Relaxed surfaces of Ca5SiP2O12 (P212121)

Miller indices refer to the conventional cell with roughly a = 6.8 Å, b = 10.2 Å, c = 15.6 Å. A slab's termination, or an adsorbate's site, needn't be the most stable one. Unless it was free, the lattice is the bulk crystal's, which may come from another functional.

A (100) slab (40 Ca, 96 O, 16 P and 8 Si atoms), relaxed in r2SCAN:
160
Lattice="10.0745 0 0 0 15.3903 0 0 0 31.9661" pbc="T T F"
O 4.798 2.107 9.12
O 4.632 13.153 9.124
O 8.717 1.313 9.304
Ca 4.051 0.04 9.448
O 8.6 14.115 9.682
O 2.67 3.847 9.913
O 2.656 11.575 9.895
Ca 0.775 2.484 10.007
P 9.075 0.115 10.195
P 3.738 12.602 10.248
Ca 0.623 13.018 10.18
O 0.555 0.009 10.259
Si 3.807 2.75 10.253
O 9.894 4.469 10.378
O 9.793 10.902 10.423
Ca 6.785 2.121 10.518
Ca 6.733 13.256 10.641
O 2.933 1.448 10.796
O 2.963 13.817 10.833
O 5.725 15.349 11.014
O 7.727 6.087 11.095
O 7.809 9.369 11.093
O 4.737 12.023 11.297
O 4.863 3.281 11.389
Si 8.797 4.928 11.479
Ca 1.685 5.186 11.468
P 8.793 10.468 11.509
O 8.478 0.386 11.578
Ca 1.733 10.248 11.615
Ca 5.758 5.308 11.733
O 7.862 3.639 11.926
Ca 5.731 9.989 11.886
O 7.904 11.676 11.95
O 3.492 8.929 12.091
O 3.509 6.363 12.163
O 5.61 7.677 12.333
Ca 1.857 15.375 12.319
O 0.653 2.309 12.356
O 0.522 13.116 12.385
P 5.737 15.349 12.575
O 9.706 5.614 12.705
Ca 8.07 7.629 12.736
P 4.112 7.661 12.724
O 9.674 9.886 12.663
O 6.427 14.023 12.968
O 6.395 1.244 13.075
O 4.315 15.331 13.149
Ca 8.546 1.979 13.393
O 2.331 3.937 13.393
O 2.374 11.408 13.411
Ca 4.404 2.458 13.509
Ca 4.292 12.889 13.546
P 1.37 2.752 13.642
Si 1.343 12.646 13.719
Ca 8.496 13.237 13.776
O 5.306 4.595 13.895
O 5.238 10.846 13.872
O 2.225 1.57 14.129
O 3.918 7.692 14.246
O 2.263 13.898 14.18
O 9.41 15.373 14.292
O 7.258 6.129 14.432
O 7.324 9.235 14.368
O 0.279 3.107 14.662
O 0.231 12.225 14.818
Ca 3.337 5.491 14.946
P 6.349 4.997 14.96
Ca 9.447 5.254 14.968
Ca 3.4 9.883 15.001
Ca 9.401 10.148 15.024
Si 6.375 10.426 14.963
O 7.254 3.82 15.335
O 7.355 11.678 15.324
O 9.376 7.697 15.497
Ca 3.086 0.039 15.719
O 1.432 6.431 15.679
O 1.402 9.011 15.69
P 9.364 0.018 15.828
O 4.547 2.086 15.758
O 4.557 13.277 15.836
O 5.517 5.582 16.13
P 0.71 7.714 16.138
Ca 6.989 7.735 16.247
O 5.527 9.781 16.208
O 8.673 1.316 16.276
O 8.642 14.126 16.287
O 0.699 0.002 16.469
O 2.719 3.983 16.642
O 2.821 11.515 16.631
Ca 0.674 2.453 16.942
Ca 6.675 2.188 16.965
Si 3.7 2.731 17.003
P 3.725 12.692 17.006
Ca 0.628 12.949 16.998
Ca 6.737 13.186 17.02
O 9.843 4.53 17.149
O 9.796 10.802 17.304
O 2.817 13.825 17.534
O 2.751 1.54 17.598
O 0.665 7.678 17.674
O 6.157 15.388 17.72
O 7.811 6.203 17.786
O 7.849 9.265 17.837
O 4.836 3.151 18.094
O 4.769 12.291 18.071
Si 8.731 4.95 18.247
Ca 1.579 5.542 18.19
P 8.704 10.447 18.324
Ca 5.782 5.193 18.42
Ca 5.671 10.153 18.457
O 7.7 3.713 18.555
Ca 1.528 9.674 18.573
O 7.743 11.632 18.574
O 5.76 7.636 18.817
O 3.679 8.939 18.891
O 3.648 6.328 18.998
Ca 2.005 15.324 19.23
P 5.962 15.356 19.242
O 0.4 2.191 19.303
O 0.368 13.309 19.262
P 4.337 7.654 19.391
O 9.553 5.421 19.581
Ca 8.218 7.68 19.647
O 9.421 10.005 19.61
O 4.465 15.373 19.633
O 6.565 14.058 19.803
O 6.582 1.234 19.875
O 2.171 3.981 20.016
O 2.212 11.334 20.04
Ca 4.344 2.294 20.08
Ca 4.316 13.003 20.233
Ca 8.342 2.553 20.351
O 1.596 8.081 20.388
P 1.281 2.773 20.457
Si 1.278 12.623 20.487
Ca 8.389 12.881 20.498
O 5.212 10.976 20.577
O 5.338 4.328 20.669
O 2.265 1.674 20.873
O 2.347 13.782 20.871
O 4.35 7.654 20.952
O 7.111 6.122 21.133
O 7.141 9.144 21.17
Ca 3.341 5.561 21.325
Ca 3.289 9.816 21.448
O 0.282 3.207 21.543
O 0.181 12.164 21.588
P 6.337 4.906 21.718
O 9.519 7.704 21.707
Si 6.267 10.446 21.713
Ca 9.451 5.323 21.786
P 1 7.81 21.771
Ca 9.299 10.179 21.959
O 7.419 3.879 22.071
O 7.404 11.542 22.053
O 1.474 6.419 22.284
Ca 6.024 7.735 22.518
O 1.358 9.008 22.662
O 5.442 5.458 22.842
O 5.277 9.802 22.846

A (100) slab (60 Ca, 144 O, 24 P and 12 Si atoms), relaxed in r2SCAN:
240
Lattice="10.0745 0 0 0 15.3903 0 0 0 38.6997" pbc="T T F"
O 4.813 2.116 9.13
O 4.646 13.167 9.115
O 8.719 1.323 9.326
Ca 4.063 0.05 9.444
O 8.611 14.122 9.676
O 2.676 3.846 9.914
O 2.667 11.591 9.878
Ca 0.784 2.483 10.012
P 9.082 0.118 10.205
P 3.751 12.613 10.237
Ca 0.636 13.032 10.166
O 0.563 0.017 10.263
Si 3.816 2.754 10.26
O 9.897 4.465 10.395
O 9.799 10.915 10.416
Ca 6.791 2.126 10.54
Ca 6.75 13.271 10.649
O 2.944 1.448 10.797
O 2.981 13.826 10.833
O 5.717 15.352 11.027
O 7.728 6.079 11.095
O 7.817 9.379 11.08
O 4.751 12.027 11.282
O 4.867 3.285 11.399
Si 8.803 4.93 11.498
Ca 1.69 5.195 11.458
P 8.803 10.473 11.502
O 8.486 0.369 11.592
Ca 1.74 10.252 11.579
Ca 5.759 5.31 11.734
Ca 5.734 9.992 11.85
O 7.874 3.64 11.953
O 3.511 8.938 12.013
O 7.918 11.68 11.955
O 3.532 6.374 12.068
O 5.619 7.688 12.339
Ca 1.871 15.383 12.328
O 0.671 2.295 12.355
O 0.543 13.14 12.366
O 9.687 9.876 12.647
P 5.737 15.353 12.587
O 9.71 5.638 12.713
Ca 8.056 7.629 12.719
P 4.106 7.667 12.665
O 6.427 14.024 12.974
O 6.401 1.249 13.075
O 4.321 15.334 13.179
Ca 8.553 1.971 13.41
O 2.336 3.951 13.384
O 2.383 11.404 13.387
Ca 4.426 2.486 13.532
Ca 4.307 12.867 13.531
P 1.379 2.763 13.637
Si 1.352 12.647 13.693
Ca 8.48 13.239 13.798
O 5.321 4.632 13.909
O 5.261 10.811 13.854
O 2.229 1.589 14.153
O 3.843 7.694 14.176
O 2.271 13.885 14.195
O 9.404 15.371 14.335
O 7.353 9.214 14.392
O 7.289 6.144 14.46
O 0.27 3.137 14.635
O 0.226 12.206 14.771
P 6.353 5.03 14.992
Ca 9.464 5.289 15.002
Ca 3.341 5.504 14.969
Ca 3.416 9.873 14.959
Ca 9.412 10.128 15.013
Si 6.385 10.403 14.968
O 7.352 11.661 15.339
O 7.229 3.852 15.411
O 9.417 7.724 15.633
Ca 3.203 0.038 15.712
O 4.579 2.132 15.755
O 1.465 6.456 15.769
O 1.447 9.039 15.767
O 4.553 13.131 15.811
P 9.331 0.019 15.871
O 5.504 5.658 16.13
P 0.764 7.742 16.249
O 5.525 9.749 16.206
O 8.643 1.319 16.307
Ca 7.039 7.735 16.274
O 8.6 14.123 16.313
O 0.66 15.38 16.532
O 2.706 3.981 16.627
O 2.772 11.452 16.675
Ca 0.685 2.486 16.864
Ca 0.618 12.957 16.899
Si 3.704 2.74 16.999
P 3.718 12.627 17.005
Ca 6.669 2.202 17.089
Ca 6.727 13.131 17.093
O 9.814 4.544 17.162
O 9.749 10.821 17.25
O 2.75 1.516 17.511
O 2.833 13.797 17.482
O 5.852 15.33 17.574
O 0.782 7.744 17.785
O 7.78 6.202 17.853
O 7.849 9.254 17.907
O 4.804 3.185 18.11
O 4.741 12.205 18.076
Ca 1.604 5.497 18.21
Si 8.739 4.957 18.311
Ca 1.664 9.927 18.317
Ca 5.727 5.244 18.435
P 8.746 10.431 18.353
Ca 5.646 10.057 18.494
O 7.745 3.718 18.688
O 7.811 11.605 18.696
O 5.667 7.664 18.985
Ca 1.849 15.345 19.03
O 3.559 6.34 19.105
O 3.538 8.924 19.101
O 0.444 13.23 19.136
P 5.834 15.333 19.112
O 0.474 2.237 19.162
O 9.601 9.932 19.537
O 6.536 1.229 19.599
O 9.631 5.534 19.564
P 4.24 7.638 19.588
O 6.515 14.035 19.595
Ca 8.225 7.65 19.67
O 4.407 15.359 19.715
O 2.264 3.91 20.004
O 2.33 11.413 20.011
Ca 4.429 2.362 20.206
P 1.328 2.735 20.347
Ca 4.348 12.939 20.265
Ca 8.41 2.231 20.382
Si 1.336 12.652 20.389
Ca 8.47 13.192 20.489
O 5.333 4.51 20.624
O 5.271 10.88 20.59
O 2.225 1.559 20.793
O 2.295 13.897 20.846
O 9.292 0.049 20.915
O 4.223 7.634 21.125
O 7.241 6.102 21.218
O 7.325 9.211 21.188
O 0.326 3.126 21.45
O 0.26 12.24 21.537
Ca 3.348 5.436 21.606
Ca 3.405 9.897 21.611
P 6.357 4.932 21.694
Si 6.37 10.435 21.7
Ca 9.456 5.262 21.801
Ca 9.39 10.181 21.836
O 7.302 3.757 22.025
O 7.368 11.676 22.073
O 9.414 7.684 22.168
Ca 3.036 0.04 22.425
O 1.474 6.428 22.387
O 1.432 9.014 22.393
P 9.311 0.047 22.45
O 4.55 2.054 22.494
O 4.57 13.353 22.57
P 0.743 7.714 22.828
O 8.628 1.344 22.932
O 5.521 5.435 22.889
O 5.495 9.827 22.945
O 8.609 14.151 22.931
Ca 6.871 7.733 22.987
O 0.657 0.029 23.067
O 2.846 11.547 23.289
O 2.723 3.966 23.361
Ca 6.658 2.177 23.74
Ca 0.662 2.433 23.686
Si 3.69 2.708 23.731
P 3.722 12.725 23.708
Ca 0.611 12.985 23.698
Ca 6.733 13.199 23.73
O 9.849 4.511 23.929
O 9.804 10.832 24.065
O 2.786 13.839 24.239
O 2.722 1.519 24.308
O 0.67 7.676 24.364
O 7.804 6.19 24.505
O 7.845 9.285 24.546
O 6.231 15.389 24.524
O 4.813 3.116 24.845
O 4.754 12.327 24.791
Ca 1.594 5.544 24.901
Si 8.722 4.952 25.006
P 8.695 10.458 25.063
Ca 5.768 5.172 25.169
Ca 5.648 10.182 25.168
O 7.692 3.709 25.313
Ca 1.522 9.666 25.29
O 7.738 11.646 25.316
O 5.754 7.638 25.52
O 3.674 8.944 25.625
O 3.648 6.329 25.726
O 0.365 13.333 25.986
Ca 2.018 15.324 25.981
P 5.969 15.362 26.034
O 0.387 2.181 26.053
P 4.337 7.658 26.113
O 9.532 5.445 26.334
O 9.404 9.99 26.344
Ca 8.203 7.687 26.371
O 4.456 15.384 26.361
O 6.542 14.069 26.631
O 6.564 1.243 26.687
O 2.157 3.984 26.745
O 2.2 11.335 26.746
Ca 4.341 2.297 26.849
Ca 4.316 13.005 26.965
Ca 8.335 2.557 27.121
O 1.589 8.064 27.108
P 1.271 2.778 27.197
Si 1.271 12.625 27.202
Ca 8.384 12.89 27.242
O 5.208 10.98 27.3
O 5.324 4.332 27.417
O 2.258 1.683 27.62
O 2.346 13.774 27.604
O 4.357 7.656 27.673
O 7.093 6.131 27.867
O 7.13 9.143 27.903
Ca 3.324 5.576 28.051
Ca 3.283 9.821 28.16
O 0.276 3.22 28.284
O 0.177 12.16 28.305
O 9.511 7.712 28.437
Si 6.259 10.449 28.44
P 6.323 4.918 28.463
Ca 9.438 5.337 28.533
P 0.992 7.813 28.495
Ca 9.291 10.178 28.688
O 7.408 3.896 28.821
O 7.399 11.541 28.786
O 1.464 6.427 29.023
Ca 6.011 7.745 29.255
O 1.355 9.018 29.374
O 5.429 5.472 29.585
O 5.261 9.811 29.57

A (013) slab (60 Ca, 144 O, 24 P and 12 Si atoms), relaxed in r2SCAN:
240
Lattice="6.7336 0 0 0 33.9164 0 0 0 28.5998" pbc="T T F"
Ca 2.711 15.226 7.835
Ca 3.872 32.33 7.754
O 2.026 24.533 8.026
O 3.766 28.637 8.096
O 4.89 7.547 8.181
O 2.999 11.699 8.167
Ca 5.125 21.518 8.188
O 5.017 0.365 8.27
Ca 1.889 4.348 8.285
O 2.785 22.128 8.299
O 1.668 17.249 8.391
Ca 3.917 9.476 8.479
O 4.375 13.823 8.463
O 0.271 22.751 8.533
Ca 2.812 26.56 8.453
O 2.332 30.918 8.453
O 3.113 2.394 8.612
O 4.08 5.188 8.565
O 3.425 19.138 8.631
O 6.626 5.742 8.737
O 1.146 14.056 8.656
P 1.743 23.211 8.712
O 5.514 31.158 8.701
Ca 0.491 0.617 8.873
P 5.173 6.243 8.928
O 5.305 11.431 8.946
O 6.46 19.777 8.869
O 1.557 9.408 9.026
P 4.089 12.405 8.988
Ca 6.117 17.579 8.957
O 5.2 26.3 8.997
Ca 5.844 28.656 8.961
Si 2.65 29.416 8.981
O 2.636 33.722 9.043
Si 3.778 1.007 9.148
O 0.155 2.873 9.09
Ca 0.849 11.745 9.057
O 3.938 16.708 9.1
O 1.374 28.359 9.075
P 2.852 17.853 9.201
P 5.905 31.506 10.139
Si 0.748 14.48 10.181
O 6.414 15.705 10.235
Ca 2.614 20.778 10.246
O 0.206 32.653 10.201
O 1.91 23.307 10.28
Ca 4.153 3.677 10.417
Si 6.116 20.051 10.442
O 4.918 21.184 10.395
O 5.019 6.435 10.481
P 1.865 9.346 10.526
O 3.684 12.578 10.48
P 4.899 26.264 10.493
P 0.586 3.079 10.552
O 1.787 4.065 10.551
O 3.11 29.63 10.556
Ca 2.405 31.925 10.629
O 4.249 1.268 10.715
O 3.408 9.357 10.669
O 2.457 18.092 10.685
O 3.358 26.272 10.664
Ca 4.31 14.951 10.769
O 6.47 30.215 10.767
O 0.176 13.11 10.854
O 4.717 31.994 11.002
O 0.883 1.681 11.135
O 2.036 14.965 11.073
O 5.78 18.581 11.088
O 5.557 27.524 11.143
O 1.209 10.588 11.203
Ca 6.444 22.972 11.218
O 1.356 8.109 11.284
O 0.58 20.773 11.26
O 5.414 25.033 11.275
O 6.236 3.79 11.376
Ca 0.443 6.029 11.38
Ca 1.313 28.603 11.637
Ca 5.399 11.596 11.835
Ca 5.924 0.019 11.946
Ca 0.674 16.892 11.963
Ca 2.876 24.386 12.01
Ca 3.88 7.507 12.127
Ca 2.03 12.773 12.343
Ca 4.701 29.705 12.324
O 1.837 33.355 12.64
O 3.724 3.664 12.703
Ca 4.031 18.476 12.654
O 3.078 20.675 12.655
Ca 2.704 1.575 12.768
O 4.893 16.357 12.753
O 1.957 30.882 12.836
O 4.736 13.889 12.925
O 4.519 22.766 12.941
O 2.237 5.908 12.985
O 5.321 9.42 12.993
O 1.489 26.329 12.968
O 1.141 23.168 13.104
O 3.116 28.189 13.218
O 5.636 6.266 13.301
O 3.589 11.34 13.304
Ca 5.95 26.429 13.344
Ca 0.821 9.423 13.356
O 1.577 18.254 13.544
Ca 0.903 20.707 13.507
P 4.144 21.389 13.515
O 6.539 28.694 13.475
P 1.334 32.156 13.463
O 6.53 32.174 13.451
Si 2.612 4.444 13.605
O 0.249 11.78 13.645
O 0.182 15.143 13.555
P 5.378 15.142 13.573
O 5.316 20.386 13.64
O 5.14 1.24 13.652
Ca 5.803 3.666 13.664
O 1.362 3.39 13.785
O 3.753 25.772 13.765
P 2.65 26.851 13.834
O 2.945 8.762 13.857
Si 4.089 9.914 13.95
Si 0.722 23.501 14.65
O 6.312 24.653 14.743
P 6.016 6.565 14.766
O 0.386 7.643 14.835
O 4.728 30.026 14.815
Ca 2.436 29.749 14.936
O 1.773 32.175 14.948
O 1.949 13.03 14.96
P 2.012 18.273 15.026
O 3.549 18.272 15.045
O 3.616 21.635 14.954
Si 5.979 28.972 14.995
O 3.164 1.241 15.148
P 4.701 1.26 15.137
O 3.172 4.721 15.125
P 0.777 12.026 15.085
Ca 4.27 12.708 15.092
O 4.944 15.162 15.056
Ca 4.188 23.992 15.243
Ca 2.583 6.987 15.256
O 0.222 22.075 15.296
O 2.269 27.149 15.299
O 6.483 5.226 15.381
O 4.508 10.247 15.496
O 4.856 7.086 15.632
O 1.954 23.995 15.607
O 5.604 27.508 15.615
O 1.152 10.65 15.658
O 1.369 19.527 15.675
O 5.323 2.534 15.763
O 1.526 17.058 15.847
Ca 6.071 31.841 15.832
O 6.445 12.74 15.945
Ca 0.665 14.939 15.945
O 0.358 29.751 15.897
O 5.204 0.06 15.96
Ca 1.335 3.71 16.276
Ca 5.396 20.642 16.257
Ca 0.513 25.908 16.473
Ca 6.243 9.03 16.59
Ca 4.041 16.523 16.637
Ca 2.557 33.396 16.654
Ca 2.032 21.819 16.765
Ca 4.68 4.812 16.963
Ca 3.809 27.386 17.22
O 2.87 29.625 17.224
O 2.047 8.382 17.325
O 3.947 12.642 17.34
O 4.722 25.306 17.316
Ca 3.077 10.443 17.382
O 4.576 22.827 17.396
O 2.19 5.892 17.457
O 2.413 14.834 17.512
O 5.403 18.45 17.527
O 4.249 31.734 17.465
O 1.35 1.422 17.598
O 3.543 20.306 17.746
O 3.103 3.2 17.833
Ca 0.943 18.464 17.831
O 6.725 7.144 17.936
O 5.824 15.323 17.915
O 0.041 24.058 17.931
O 0.882 32.147 17.885
Ca 5.772 1.491 17.971
O 6.477 3.785 18.043
O 5.153 29.35 18.049
P 3.953 30.336 18.048
P 1.532 7.151 18.107
O 0.317 20.838 18.12
P 5.232 24.069 18.073
O 1.653 26.981 18.119
O 1.551 12.231 18.205
Si 2.749 13.365 18.158
Ca 0.786 29.738 18.183
O 5.277 10.108 18.32
O 3.573 0.762 18.398
Ca 5.981 12.637 18.354
O 3.047 17.71 18.365
Si 4.115 18.935 18.419
P 2.538 1.909 18.461
P 6.219 15.562 19.399
O 4.74 5.056 19.525
O 0.571 16.707 19.5
Ca 4.216 21.67 19.543
O 3.521 30.542 19.51
Si 0.411 32.408 19.451
Si 6.017 3.999 19.619
Ca 2.477 4.759 19.638
O 1.833 7.116 19.603
Ca 2.75 15.837 19.643
P 0.722 21.01 19.612
O 4.924 24.008 19.574
O 6.003 33.61 19.557
O 3.093 13.639 19.731
O 1.938 21.985 19.654
P 1.806 27.172 19.672
Ca 3.858 32.798 19.727
O 2.147 2.257 19.899
P 5.11 10.204 19.888
O 4.513 19.359 19.944
O 3.259 27.674 19.863
O 0.058 14.277 19.968
O 0.713 28.227 20.035
O 6.48 31.021 19.987
O 5.699 2.497 20.147
Ca 6.179 6.856 20.147
O 3.638 10.664 20.067
O 1.009 19.593 20.137
Ca 0.551 23.94 20.121
O 5.035 16.166 20.209
O 6.151 11.287 20.301
Ca 5.256 29.068 20.314
O 1.651 33.051 20.33
Ca 1.758 11.898 20.412
O 6.366 21.716 20.432
O 1.523 25.868 20.419
O 0.399 4.778 20.504
O 5.393 8.882 20.573
Ca 0.505 1.085 20.846
Ca 6.078 18.189 20.765

A (011) slab (40 Ca, 96 O, 16 P and 8 Si atoms), relaxed in r2SCAN with the first 78 atoms held:
160
Lattice="6.7336 0 0 0 18.3945 0 0 0 31.5927" pbc="T T F"
O 6.284 1.596 11.753
Ca 2.583 9.966 11.757
Ca 4.169 0.744 11.872
P 2.678 3.949 12.081
Ca 4.769 7.215 12.133
O 4.877 9.852 12.091
Si 4.046 13.163 12.08
Ca 1.964 16.472 12.094
O 1.915 0.589 12.162
O 3.17 5.41 12.198
O 3.528 14.712 12.219
O 6.572 5.76 12.594
O 0.196 14.934 12.698
O 2.086 7.945 13.143
O 4.648 17.105 13.167
O 2.312 3.479 13.502
O 4.433 12.668 13.589
Ca 0.516 1.8 13.853
O 5.668 3.687 13.919
Ca 6.154 11.076 13.874
O 1.055 12.967 13.947
Si 6.055 5.267 14.069
P 0.689 14.458 14.084
O 1.961 10.21 14.171
O 4.774 0.931 14.263
P 1.479 8.753 14.321
O 6.678 8.766 14.34
O 0.056 17.875 14.398
P 5.254 17.863 14.378
Ca 2.565 5.945 14.487
O 4.819 6.273 14.462
Ca 4.15 15.028 14.464
O 1.857 15.379 14.494
O 0.449 5.495 15.221
O 6.343 14.656 15.168
Ca 3.947 2.788 15.264
Ca 2.851 11.974 15.344
O 1.96 8.062 15.616
O 4.773 17.142 15.654
O 1.406 2.17 15.939
O 5.327 11.25 15.977
Ca 6.218 7.338 16.248
Ca 0.58 16.523 16.328
O 2.976 4.655 16.425
O 3.816 13.817 16.372
O 5.223 3.933 17.099
Ca 0.783 4.284 17.128
O 1.452 13.039 17.131
Ca 5.932 13.367 17.105
P 1.887 1.449 17.214
O 3.423 1.437 17.194
O 3.311 10.546 17.252
P 4.846 10.559 17.271
O 1.407 18.381 17.33
O 5.327 9.102 17.422
P 4.056 4.854 17.509
Si 2.688 14.045 17.523
O 4.422 6.345 17.646
Ca 2.787 8.236 17.719
O 2.301 15.625 17.674
Ca 3.883 17.512 17.74
O 1.066 6.644 18.003
O 5.679 15.833 18.091
O 1.281 2.206 18.426
O 5.453 11.367 18.45
O 3.563 4.378 18.895
O 3.205 13.552 18.999
O 5.282 0.328 19.431
O 0.161 4.6 19.374
O 6.537 13.902 19.394
Ca 5.331 2.84 19.499
Si 0.679 6.149 19.512
O 1.51 9.46 19.501
Ca 1.403 12.097 19.46
P 6.045 15.363 19.512
Ca 0.802 0.174 19.721
Ca 5.95 9.346 19.835
O 2.918 17.716 19.84
O 5.837 5.534 7.259
O 0.822 14.894 7.297
O 4.022 8.406 7.965
O 2.825 17.603 8.045
O 0.564 3.655 8.236
O 6.192 12.895 8.233
Ca 5.969 7.582 8.3
O 5.362 17.729 8.349
Ca 5.973 1.7 8.379
P 6.114 4.648 8.433
O 1.291 8.528 8.364
Ca 0.833 10.847 8.351
P 0.627 13.896 8.406
Ca 0.769 16.836 8.53
O 1.848 12.97 8.729
O 4.926 3.7 8.852
Si 2.824 8.724 8.954
P 3.957 17.94 8.974
Ca 2.548 2.876 9.257
Ca 4.116 12.129 9.29
O 3.985 1.066 9.374
O 2.744 10.332 9.387
O 1.019 1.16 9.583
O 6.371 5.568 9.687
O 5.716 10.389 9.681
O 0.434 14.785 9.718
O 3.804 17.179 10.337
O 3.025 7.954 10.432
O 6.428 8.323 10.909
O 0.263 17.422 10.887
O 5.285 13.207 11.043
Si 0.691 0.605 11.074
O 1.506 3.947 11.091
Ca 1.319 6.623 11.063
P 6.023 9.808 11.057
Ca 5.408 15.692 11.115
Ca 0.826 13.03 11.261
Ca 5.924 3.859 11.372
O 2.916 12.224 11.413
O 3.752 3.049 11.456
O 0.412 10.682 11.688
O 3.779 8.63 19.905
O 0.385 16.263 20.137
O 6.283 7.088 20.179
Ca 2.557 15.453 20.221
Ca 4.193 6.282 20.332
Si 4.058 0.313 20.518
Ca 2.041 3.62 20.477
O 1.918 6.105 20.55
P 2.656 9.504 20.535
Ca 4.686 12.689 20.53
O 4.873 15.365 20.502
O 3.63 1.89 20.705
O 3.061 10.989 20.683
O 6.391 11.358 21.161
O 0.437 2.133 21.256
O 3.801 4.527 21.874
O 2.349 8.923 21.912
O 3.004 13.744 21.906
O 4.386 18.152 22.01
O 6.111 8.98 22.206
O 0.619 18.246 22.218
Ca 0.749 7.183 22.303
Ca 5.915 16.436 22.336
P 0.59 1.372 22.619
Si 6.19 10.588 22.638
O 1.559 15.612 22.741
O 5.215 6.342 22.864
Ca 4.136 2.476 23.062
O 1.995 1.583 23.244
P 3.994 5.416 23.187
Ca 4.2 8.465 23.242
O 4.658 10.784 23.229
P 2.747 14.664 23.16
Ca 2.607 17.612 23.213
Ca 2.602 11.73 23.292
O 2.825 6.417 23.359
O 3.931 15.657 23.357
O 6.192 1.709 23.548
O 0.655 10.906 23.627
O 4.189 4.418 24.296
O 2.47 13.778 24.334

A (010) slab (40 Ca, 96 O, 16 P and 8 Si atoms), relaxed in r2SCAN:
160
Lattice="6.7336 0 0 0 15.3903 0 0 0 34.7754" pbc="T T F"
O 6.529 5.709 7.557
O 6.336 9.594 7.607
O 1.376 11.768 7.6
O 1.322 3.64 7.696
O 5 1.267 8.323
Ca 0.57 7.742 8.325
Ca 2.698 13.255 8.297
Ca 2.667 2.032 8.399
P 0.694 4.816 8.414
Si 0.67 10.567 8.381
O 5.021 14.027 8.352
Ca 4.352 9.96 8.992
P 4.669 15.344 9.04
Ca 4.25 5.322 9.147
O 1.82 5.697 9.077
O 1.847 9.582 9.059
O 4.825 7.607 9.191
O 3.106 15.337 9.209
O 6.478 4.382 9.599
O 6.422 11.018 9.653
O 3.758 3.264 10.007
O 3.721 12.103 10.1
O 1.466 2.076 10.376
Ca 5.896 2.318 10.384
O 1.533 13.217 10.399
O 5.4 15.374 10.422
Ca 5.909 12.989 10.479
O 0.088 7.644 10.718
P 5.277 7.638 10.668
Si 2.72 2.766 11.181
P 2.718 12.599 11.166
O 4.786 6.331 11.313
O 4.77 8.941 11.288
Ca 0.55 9.961 11.442
Ca 0.616 5.403 11.518
Ca 1.502 0.016 11.718
O 3.299 13.738 12.044
O 3.32 1.563 12.112
O 2.341 11.445 12.115
O 2.348 4.004 12.168
O 6.572 1.575 12.642
O 5.702 3.911 12.631
O 5.692 11.428 12.572
O 6.603 13.903 12.57
Ca 4.831 15.355 12.993
Ca 3.983 9.943 13.175
Ca 3.925 5.514 13.282
O 1.421 6.45 13.372
O 1.405 9.042 13.395
P 6.089 2.731 13.545
Si 6.102 12.679 13.538
O 3.44 7.753 14.018
P 1.903 7.746 14.061
O 2.158 0.023 14.212
Ca 2.649 2.474 14.193
Ca 2.636 12.992 14.267
O 4.935 2.185 14.415
O 4.882 13.306 14.444
O 0.447 3.162 14.551
O 0.508 12.239 14.618
O 2.959 4.527 15.131
O 3.019 10.853 15.174
O 5.319 5.597 15.328
O 5.264 9.88 15.341
Ca 0.839 5.305 15.474
O 1.324 7.715 15.501
Ca 0.819 10.169 15.537
P 1.558 0.053 15.647
O 0.024 0.056 15.679
Si 4.091 4.966 16.217
P 4.101 10.43 16.19
O 2.045 1.354 16.315
O 2.045 14.159 16.351
Ca 6.272 13.21 16.488
Ca 6.209 2.238 16.554
Ca 5.381 7.659 16.769
O 3.612 9.275 17.094
O 4.468 11.606 17.117
O 4.485 3.724 17.201
O 3.578 6.187 17.179
O 0.211 9.203 17.596
O 1.118 11.667 17.575
O 1.101 3.784 17.658
O 0.245 6.116 17.681
Ca 2.014 7.731 18.006
Ca 2.843 13.152 18.221
Ca 2.905 2.18 18.288
O 5.412 1.231 18.425
O 5.412 14.036 18.46
P 0.734 4.96 18.585
Si 0.724 10.424 18.559
O 3.391 15.335 19.096
P 4.925 15.338 19.128
Ca 4.186 5.221 19.238
O 4.691 7.675 19.275
Ca 4.206 10.085 19.302
O 1.898 5.51 19.434
O 1.952 9.793 19.448
O 6.386 4.538 19.601
O 6.326 10.863 19.645
O 3.875 3.151 20.158
O 3.814 12.229 20.225
O 1.515 2.084 20.332
O 1.568 13.205 20.361
Ca 6.003 2.398 20.508
Ca 6.015 12.916 20.582
O 5.525 15.367 20.564
P 5.27 7.644 20.715
O 0.074 7.638 20.757
Si 2.735 2.712 21.238
P 2.722 12.659 21.231
O 4.771 6.349 21.381
O 4.788 8.94 21.403
Ca 0.558 9.877 21.493
Ca 0.617 5.448 21.6
Ca 1.465 0.035 21.783
O 2.336 11.479 22.144
O 3.205 13.815 22.134
O 3.236 1.487 22.205
O 2.326 3.962 22.203
O 5.715 11.386 22.608
O 6.666 1.653 22.731
O 5.707 3.945 22.661
O 6.687 13.827 22.664
Ca 4.869 15.375 23.057
Ca 3.917 5.43 23.334
Ca 3.983 9.987 23.258
O 1.403 6.45 23.487
O 1.419 9.059 23.463
P 6.085 2.791 23.609
Si 6.087 12.624 23.594
O 3.455 7.747 24.058
P 1.91 7.752 24.107
Ca 2.543 2.401 24.296
O 2.034 0.016 24.353
O 4.9 2.174 24.377
Ca 2.529 13.072 24.391
O 4.833 13.315 24.399
O 0.354 3.287 24.675
O 0.391 12.127 24.768
O 3.055 4.372 25.122
O 3.111 11.008 25.177
O 6.473 0.053 25.566
O 1.458 7.783 25.584
Ca 0.883 10.068 25.628
P 1.303 0.047 25.735
O 5.213 5.809 25.716
O 5.187 9.693 25.699
Ca 0.985 5.43 25.783
O 1.654 1.364 26.424
Si 4.037 4.824 26.394
P 4.061 10.575 26.362
Ca 6.034 13.359 26.377
Ca 6.065 2.136 26.478
Ca 3.937 7.648 26.45
O 1.633 14.123 26.453
O 4.689 11.751 27.079
O 4.743 3.623 27.175
O 2.97 5.796 27.168
O 3.162 9.681 27.219
